Relaxed structures: Fm-3m Li2O(111) on Fm-3m BaO(100)

5 cells of Li2O(111) on 3 of BaO(100), with [1-21] along [001]; the film is strained by +2.5% and −1.3% in the plane and −0.1% along its normal. The learned potential PET-MAD placed the film on the substrate, for up to three pairs of terminations. DFT then relaxed up to 6 Å on each side of the interface, with the rest of the substrate held and the rest of the film rigid, and the same atoms of each slab alone.

The interface (21 Ba, 70 Li and 56 O atoms), relaxed in r2SCAN+rVV10:
147
Lattice="3.9007 3.9007 0 -7.8013 3.9007 0 0 0 50.4" pbc="T T F"
Ba -3.901 3.9 7.362
Ba 0 3.9 7.362
Ba 3.9 3.9 7.362
O -1.955 1.942 7.5
O -5.856 5.843 7.5
O -1.955 5.843 7.5
O -0.007 0.004 10.034
O -3.908 3.905 10.034
O -0.007 3.905 10.034
Ba -1.947 1.954 10.092
Ba 1.953 1.954 10.092
Ba -1.947 5.855 10.092
Ba 0 0 12.872
O -1.95 1.95 12.872
O 1.95 1.95 12.872
Ba -3.901 3.901 12.872
Ba 0 3.901 12.872
O -1.95 5.851 12.872
O 0 0 15.63
Ba -1.95 1.95 15.63
Ba 1.95 1.95 15.63
O -3.901 3.901 15.63
O 0 3.901 15.63
Ba -1.95 5.851 15.63
Ba 0 0 18.389
O -1.95 1.95 18.389
O 1.95 1.95 18.389
Ba -3.901 3.901 18.389
Ba 0 3.901 18.389
O -1.95 5.851 18.389
Ba -1.956 1.964 21.149
O -3.911 3.883 21.142
Ba -1.949 5.847 21.147
O 0.002 0.003 21.216
O 0.006 3.894 21.211
Ba -5.831 5.84 21.152
O -1.949 2.005 23.811
O -5.775 5.843 23.814
O -1.935 5.846 23.769
Ba -7.769 3.897 23.867
Ba -3.888 3.891 23.936
Ba 0.001 3.925 23.869
Li -2.188 2.28 25.704
Li -5.469 5.596 25.688
Li -1.923 5.842 25.738
Li -0.436 0.314 26.577
O -4.562 3.138 26.579
Li 0.406 3.37 26.556
O -1.383 3.884 26.634
O -3.831 6.331 26.633
O 1.7 4.635 26.846
O 0.825 1.612 26.855
Li -3.294 4.418 27.102
Li -6.222 3.713 27.271
Li -0.121 5.371 27.265
Li -1.052 2.145 27.545
Li 2.233 2.758 27.556
Li -1.492 4.037 28.637
Li -3.666 6.22 28.632
Li -4.532 3.17 28.661
Li 0.857 1.531 28.781
Li 1.618 4.672 28.775
O -6.368 3.651 29.343
O -3.257 4.454 29.329
O -0.16 5.241 29.345
O -0.955 2.091 29.402
O 2.181 2.857 29.405
Li -0.419 0.23 30.031
Li -2.746 2.643 30.011
Li 0.322 3.393 30.031
Li -5.065 4.964 30.009
Li -1.95 5.76 30.027
Li -0.943 2.087 31.337
Li 2.178 2.867 31.337
Li -6.403 3.647 31.337
Li -3.283 4.427 31.337
Li -0.162 5.207 31.337
O -0.422 0.267 31.995
O -2.763 2.607 31.995
O 0.358 3.387 31.995
O -5.103 4.947 31.995
O -1.983 5.728 31.995
Li 0.878 1.567 32.653
Li -4.583 3.127 32.653
Li -1.463 3.907 32.653
Li 1.658 4.687 32.653
Li -3.803 6.248 32.653
Li -0.422 0.267 33.969
Li -2.763 2.607 33.969
Li 0.358 3.387 33.969
Li -5.103 4.947 33.969
Li -1.983 5.728 33.969
O 0.878 1.567 34.627
O -4.583 3.127 34.627
O -1.463 3.907 34.627
O 1.658 4.687 34.627
O -3.803 6.248 34.627
Li -0.943 2.087 35.285
Li 2.178 2.867 35.285
Li -6.403 3.647 35.285
Li -3.283 4.427 35.285
Li -0.162 5.207 35.285
Li 0.878 1.567 36.601
Li -4.583 3.127 36.601
Li -1.463 3.907 36.601
Li 1.658 4.687 36.601
Li -3.803 6.248 36.601
O -0.943 2.087 37.259
O 2.178 2.867 37.259
O -6.403 3.647 37.259
O -3.283 4.427 37.259
O -0.162 5.207 37.259
Li -0.422 0.267 37.917
Li -2.763 2.607 37.917
Li 0.358 3.387 37.917
Li -5.103 4.947 37.917
Li -1.983 5.728 37.917
Li -0.951 2.076 39.218
Li 2.169 2.856 39.218
Li -6.412 3.636 39.218
Li -3.291 4.416 39.218
Li -0.171 5.196 39.218
O -0.427 0.255 39.864
O -2.767 2.596 39.864
O 0.353 3.376 39.864
O -5.108 4.936 39.864
O -1.987 5.716 39.864
Li 0.864 1.551 40.519
Li -4.596 3.111 40.519
Li -1.476 3.891 40.519
Li 1.645 4.671 40.519
Li -3.816 6.232 40.519
Li -0.442 0.244 41.825
Li -2.782 2.585 41.825
Li 0.338 3.365 41.825
Li -5.123 4.925 41.825
Li -2.002 5.705 41.825
O 0.856 1.54 42.482
O -4.605 3.101 42.482
O -1.485 3.881 42.482
O 1.636 4.661 42.482
O -3.825 6.221 42.482
Li -0.975 2.051 43.105
Li 2.145 2.832 43.105
Li -6.436 3.612 43.105
Li -3.316 4.392 43.105
Li -0.195 5.172 43.105

The strained slab of Fm-3m Li2O(111) alone (70 Li and 35 O atoms), relaxed in r2SCAN+rVV10:
105
Lattice="3.9007 3.9007 0 -7.8013 3.9007 0 0 0 30.24" pbc="T T F"
Li -0.381 0.301 6.642
Li -2.722 2.641 6.642
Li 0.399 3.421 6.642
Li -5.062 4.981 6.642
Li -1.942 5.762 6.642
O 0.912 1.591 7.265
O -4.549 3.151 7.265
O -1.428 3.932 7.265
O 1.692 4.712 7.265
O -3.769 6.272 7.265
Li -0.912 2.11 7.923
Li 2.209 2.89 7.923
Li -6.373 3.67 7.923
Li -3.252 4.451 7.923
Li -0.132 5.231 7.923
Li 0.898 1.581 9.228
Li -4.563 3.141 9.228
Li -1.442 3.921 9.228
Li 1.678 4.701 9.228
Li -3.782 6.262 9.228
O -0.924 2.097 9.883
O 2.196 2.877 9.883
O -6.385 3.657 9.883
O -3.265 4.438 9.883
O -0.144 5.218 9.883
Li -0.406 0.277 10.529
Li -2.746 2.617 10.529
Li 0.374 3.398 10.529
Li -5.087 4.958 10.529
Li -1.966 5.738 10.529
Li -0.935 2.089 11.83
Li 2.186 2.869 11.83
Li -6.396 3.649 11.83
Li -3.276 4.429 11.83
Li -0.155 5.209 11.83
O -0.415 0.268 12.488
O -2.755 2.609 12.488
O 0.365 3.389 12.488
O -5.096 4.949 12.488
O -1.975 5.729 12.488
Li 0.885 1.568 13.146
Li -4.576 3.129 13.146
Li -1.455 3.909 13.146
Li 1.665 4.689 13.146
Li -3.796 6.249 13.146
Li -0.415 0.268 14.462
Li -2.755 2.609 14.462
Li 0.365 3.389 14.462
Li -5.096 4.949 14.462
Li -1.975 5.729 14.462
O 0.885 1.568 15.12
O -4.576 3.129 15.12
O -1.455 3.909 15.12
O 1.665 4.689 15.12
O -3.796 6.249 15.12
Li -0.935 2.089 15.778
Li 2.186 2.869 15.778
Li -6.396 3.649 15.778
Li -3.276 4.429 15.778
Li -0.155 5.209 15.778
Li 0.885 1.568 17.094
Li -4.576 3.129 17.094
Li -1.455 3.909 17.094
Li 1.665 4.689 17.094
Li -3.796 6.249 17.094
O -0.935 2.089 17.752
O 2.186 2.869 17.752
O -6.396 3.649 17.752
O -3.276 4.429 17.752
O -0.155 5.209 17.752
Li -0.415 0.268 18.41
Li -2.755 2.609 18.41
Li 0.365 3.389 18.41
Li -5.096 4.949 18.41
Li -1.975 5.729 18.41
Li -0.944 2.078 19.712
Li 2.177 2.858 19.712
Li -6.405 3.638 19.712
Li -3.284 4.418 19.712
Li -0.164 5.198 19.712
O -0.42 0.257 20.357
O -2.76 2.597 20.357
O 0.361 3.377 20.357
O -5.101 4.938 20.357
O -1.98 5.718 20.357
Li 0.872 1.552 21.012
Li -4.589 3.113 21.012
Li -1.469 3.893 21.012
Li 1.652 4.673 21.012
Li -3.809 6.233 21.012
Li -0.434 0.246 22.318
Li -2.775 2.586 22.318
Li 0.346 3.367 22.318
Li -5.115 4.927 22.318
Li -1.995 5.707 22.318
O 0.863 1.542 22.975
O -4.598 3.102 22.975
O -1.477 3.882 22.975
O 1.643 4.663 22.975
O -3.818 6.223 22.975
Li -0.968 2.053 23.598
Li 2.152 2.833 23.598
Li -6.429 3.613 23.598
Li -3.308 4.393 23.598
Li -0.188 5.173 23.598
